Relaxed structures: Pm-3m ErMg(100) on I4/mcm Cr5B3(001)

2 cells of ErMg(100) on 1 of Cr5B3(001), with [01-1] along [100]; the film is strained by +1.9% and +1.9% in the plane and −2.2% along its normal. The learned potential PET-MAD placed the film on the substrate, for up to three pairs of terminations. DFT then relaxed up to 6 Å on each side of the interface, with the rest of the substrate held and the rest of the film rigid, and the same atoms of each slab alone.

The interface (18 B, 30 Cr, 8 Er and 8 Mg atoms), relaxed in r2SCAN+rVV10:
64
Lattice="5.4044 0 0 0 5.4044 0 0 0 43.2" pbc="T T F"
Cr 3.63 0.932 7.494
Cr 0.933 1.769 7.493
Cr 4.473 3.633 7.493
Cr 1.768 4.48 7.492
Cr 0.002 0.001 8.768
B 2.075 0.63 8.85
B 4.777 2.074 8.846
Cr 2.704 2.705 8.767
B 0.629 3.33 8.846
B 3.332 4.778 8.846
Cr 3.632 0.93 10.312
Cr 0.93 1.774 10.312
Cr 4.476 3.632 10.312
Cr 1.774 4.475 10.312
B 0.002 0 11.326
B 2.703 2.703 11.327
Cr 1.776 0.926 12.337
Cr 4.478 1.776 12.337
Cr 0.926 3.629 12.337
Cr 3.629 4.478 12.337
Cr 0 0 13.776
B 3.34 0.638 13.776
B 0.638 2.064 13.776
Cr 2.702 2.702 13.776
B 4.766 3.34 13.776
B 2.064 4.766 13.776
Cr 1.776 0.926 15.215
Cr 4.478 1.776 15.215
Cr 0.926 3.629 15.215
Cr 3.629 4.478 15.215
B 0 0 16.243
B 2.702 2.702 16.243
Cr 3.622 0.92 17.253
Cr 0.92 1.782 17.253
Cr 4.484 3.622 17.253
Cr 1.782 4.484 17.253
Cr 0 0 18.698
B 2.085 0.617 18.73
B 4.787 2.085 18.73
Cr 2.702 2.702 18.698
B 0.617 3.319 18.73
B 3.319 4.787 18.73
Cr 3.712 1.01 20.097
Cr 1.01 1.692 20.097
Cr 4.394 3.712 20.097
Cr 1.692 4.394 20.097
B 0 0 21.114
B 2.702 2.702 21.114
Er 5.403 2.701 22.39
Er 2.701 5.404 22.39
Mg 2.701 2.701 24.348
Mg 5.404 5.402 24.348
Er 5.403 2.7 26.131
Er 2.701 5.403 26.131
Mg 2.701 2.7 27.956
Mg 5.403 5.402 27.956
Er 5.403 2.7 29.788
Er 2.701 5.402 29.788
Mg 2.703 2.7 31.64
Mg 0 5.402 31.64
Er 0 2.699 33.534
Er 2.702 5.401 33.534
Mg 2.704 2.698 35.466
Mg 0.002 5.4 35.466

The strained slab of Pm-3m ErMg(100) alone (8 Er and 8 Mg atoms), relaxed in r2SCAN+rVV10:
16
Lattice="5.4044 0 0 0 5.4044 0 0 0 26.88" pbc="T T F"
Er 5.401 2.699 7.042
Er 2.699 5.401 7.042
Mg 2.699 2.699 8.804
Mg 5.401 5.401 8.804
Er 5.401 2.699 10.624
Er 2.699 5.401 10.624
Mg 2.699 2.699 12.478
Mg 5.401 5.401 12.478
Er 5.401 2.699 14.31
Er 2.699 5.401 14.31
Mg 2.7 2.699 16.162
Mg 5.402 5.401 16.162
Er 5.402 2.697 18.056
Er 2.7 5.399 18.056
Mg 2.702 2.697 19.989
Mg 0 5.399 19.989

The interface (18 B, 30 Cr, 8 Er and 8 Mg atoms), relaxed in r2SCAN+rVV10:
64
Lattice="5.4044 0 0 0 5.4044 0 0 0 43.2" pbc="T T F"
B 2.702 2.704 7.091
Cr 1.785 0.976 7.804
Cr 4.425 1.786 7.805
Cr 0.975 3.618 7.804
Cr 3.619 4.428 7.804
Cr 0.001 0.001 9.12
B 3.332 0.624 9.173
B 0.626 2.072 9.171
B 4.779 3.333 9.17
B 2.072 4.778 9.172
Cr 2.702 2.703 9.253
Cr 1.77 0.922 10.642
Cr 4.483 1.77 10.641
Cr 0.921 3.636 10.642
Cr 3.636 4.483 10.642
B 0.001 0.001 11.668
B 2.703 2.702 11.652
Cr 3.629 0.926 12.672
Cr 0.926 1.776 12.672
Cr 4.478 3.629 12.672
Cr 1.776 4.478 12.672
Cr 0 0 14.111
B 2.064 0.638 14.111
B 4.766 2.064 14.111
Cr 2.702 2.702 14.111
B 0.638 3.34 14.111
B 3.34 4.766 14.111
Cr 3.629 0.926 15.55
Cr 0.926 1.776 15.55
Cr 4.478 3.629 15.55
Cr 1.776 4.478 15.55
B 0 0 16.581
B 2.702 2.702 16.579
Cr 1.782 0.924 17.586
Cr 4.481 1.783 17.586
Cr 0.924 3.622 17.586
Cr 3.622 4.481 17.586
Cr 0 0 18.994
B 3.324 0.615 19.065
B 0.614 2.08 19.065
Cr 2.702 2.702 19.135
B 4.789 3.324 19.066
B 2.08 4.79 19.066
Cr 1.718 1.003 20.424
Cr 4.402 1.718 20.424
Cr 1.002 3.686 20.424
Cr 3.686 4.403 20.425
B 2.702 2.703 21.507
Er 5.398 2.705 22.774
Er 2.695 5.404 22.774
Mg 5.397 0.001 24.705
Mg 2.695 2.702 24.661
Er 2.695 0 26.441
Er 5.397 2.703 26.441
Mg 5.397 0.001 28.267
Mg 2.695 2.703 28.267
Er 2.695 0.001 30.1
Er 5.397 2.703 30.1
Mg 5.399 0.001 31.951
Mg 2.696 2.703 31.951
Er 5.398 2.701 33.846
Er 2.696 5.403 33.846
Mg 2.698 2.701 35.778
Mg 5.4 5.403 35.778

The interface (18 B, 30 Cr, 8 Er and 8 Mg atoms), relaxed in r2SCAN+rVV10:
64
Lattice="5.4044 0 0 0 5.4044 0 0 0 43.2" pbc="T T F"
B 0.003 0.001 7.234
B 2.703 2.704 7.234
Cr 1.73 0.974 7.835
Cr 4.429 1.729 7.836
Cr 0.973 3.678 7.838
Cr 3.675 4.433 7.836
B 0.624 2.077 9.248
B 4.779 3.327 9.249
B 3.327 0.625 9.25
B 2.077 4.78 9.25
Cr 0 0.001 9.393
Cr 2.701 2.703 9.393
Cr 1.777 0.927 10.745
Cr 4.479 1.778 10.744
Cr 0.924 3.628 10.744
Cr 3.628 4.48 10.744
B 0 0 11.765
B 2.702 2.702 11.765
Cr 3.629 0.926 12.785
Cr 0.926 1.776 12.785
Cr 4.478 3.629 12.785
Cr 1.776 4.478 12.785
Cr 0 0 14.224
B 2.064 0.638 14.224
B 4.766 2.064 14.224
Cr 2.702 2.702 14.224
B 0.638 3.34 14.224
B 3.34 4.766 14.224
Cr 3.629 0.926 15.663
Cr 0.926 1.776 15.663
Cr 4.478 3.629 15.663
Cr 1.776 4.478 15.663
B 0 0.002 16.694
B 2.704 2.703 16.693
Cr 1.774 0.932 17.7
Cr 4.477 1.776 17.7
Cr 0.931 3.633 17.7
Cr 3.633 4.478 17.699
B 3.349 0.649 19.149
B 4.761 3.35 19.149
Cr 0.002 0.003 19.24
B 0.647 2.059 19.153
Cr 2.703 2.706 19.243
B 2.059 4.762 19.15
Cr 1.818 0.894 20.528
Cr 4.514 1.818 20.529
Cr 0.888 3.598 20.528
Cr 3.597 4.519 20.524
Er 0.004 0.019 22.576
Er 2.7 2.724 22.576
Mg 2.709 0.029 24.502
Mg 0.002 2.73 24.502
Er 0.008 0.032 26.334
Er 2.708 2.736 26.334
Mg 2.71 0.035 28.169
Mg 0.008 2.737 28.169
Er 0.008 0.035 30.002
Er 2.71 2.737 30.002
Mg 2.712 0.035 31.854
Mg 0.01 2.737 31.854
Er 0.009 0.034 33.748
Er 2.711 2.736 33.748
Mg 2.713 0.033 35.68
Mg 0.011 2.736 35.68
